Relaxed crystal structures

LiMgGa (P63/mmc), relaxed in r2SCAN:
{"group": "P6_3/mmc", "cell": {"a": 4.546, "c": 5.865}, "sites": [["Li", "2c", "1/3", "2/3", 0.25], ["Mg", "2a", 0, 0, 0], ["Ga", "2d", "1/3", "2/3", 0.75]]}

LiMgGa (Pnma), no spin, relaxed in r2SCAN:
{"group": "Pnma", "cell": {"a": 5.173, "b": 4.607, "c": 8.86}, "sites": [["Li", "4c", 0.1213, 0.25, 0.1849], ["Ga", "4c", 0.2079, 0.25, 0.8325], ["Mg", "4c", 0.1995, 0.25, 0.5157]]}

LiInGa (Pnma), no spin, relaxed in r2SCAN:
{"group": "Pnma", "cell": {"a": 6.661, "b": 4.484, "c": 8.162}, "sites": [["Li", "4c", 0.0334, 0.25, 0.1901], ["Ga", "4c", 0.256, 0.25, 0.8722], ["In", "4c", 0.1934, 0.25, 0.55]]}

LiInGa (Pnma), relaxed in r2SCAN:
{"group": "Pnma", "cell": {"a": 6.662, "b": 4.484, "c": 8.161}, "sites": [["Li", "4c", 0.0332, 0.25, 0.1901], ["Ga", "4c", 0.2561, 0.25, 0.8722], ["In", "4c", 0.1934, 0.25, 0.55]]}

LiMgGa (Pnma), relaxed in r2SCAN:
{"group": "Pnma", "cell": {"a": 5.39, "b": 4.542, "c": 8.561}, "sites": [["Li", "4c", 0.1448, 0.25, 0.0074], ["Mg", "4c", 0.109, 0.25, 0.6549], ["Ga", "4c", 0.2104, 0.25, 0.3274]]}

LiMgGa (Pnma), relaxed in PBEsol:
{"group": "Pnma", "cell": {"a": 5.351, "b": 4.539, "c": 8.549}, "sites": [["Li", "4c", 0.1448, 0.25, 0.006], ["Mg", "4c", 0.1131, 0.25, 0.6536], ["Ga", "4c", 0.2101, 0.25, 0.326]]}

MgAgGa (Pnma), relaxed in r2SCAN:
{"group": "Pnma", "cell": {"a": 5.881, "b": 4.354, "c": 8.411}, "sites": [["Mg", "4c", 0.0732, 0.25, 0.1458], ["Ag", "4c", 0.2627, 0.25, 0.8223], ["Ga", "4c", 0.15, 0.25, 0.513]]}

LiCdGa (Pnma), relaxed in PBEsol:
{"group": "Pnma", "cell": {"a": 5.013, "b": 4.874, "c": 8.431}, "sites": [["Li", "4c", 0.1751, 0.25, 0.0024], ["Cd", "4c", 0.1673, 0.25, 0.6598], ["Ga", "4c", 0.1748, 0.25, 0.3295]]}

CaMgGa (Pnma), relaxed in r2SCAN:
{"group": "Pnma", "cell": {"a": 7.553, "b": 4.563, "c": 8.486}, "sites": [["Ca", "4c", 0.0163, 0.25, 0.183], ["Ga", "4c", 0.2773, 0.25, 0.882], ["Mg", "4c", 0.1497, 0.25, 0.5614]]}
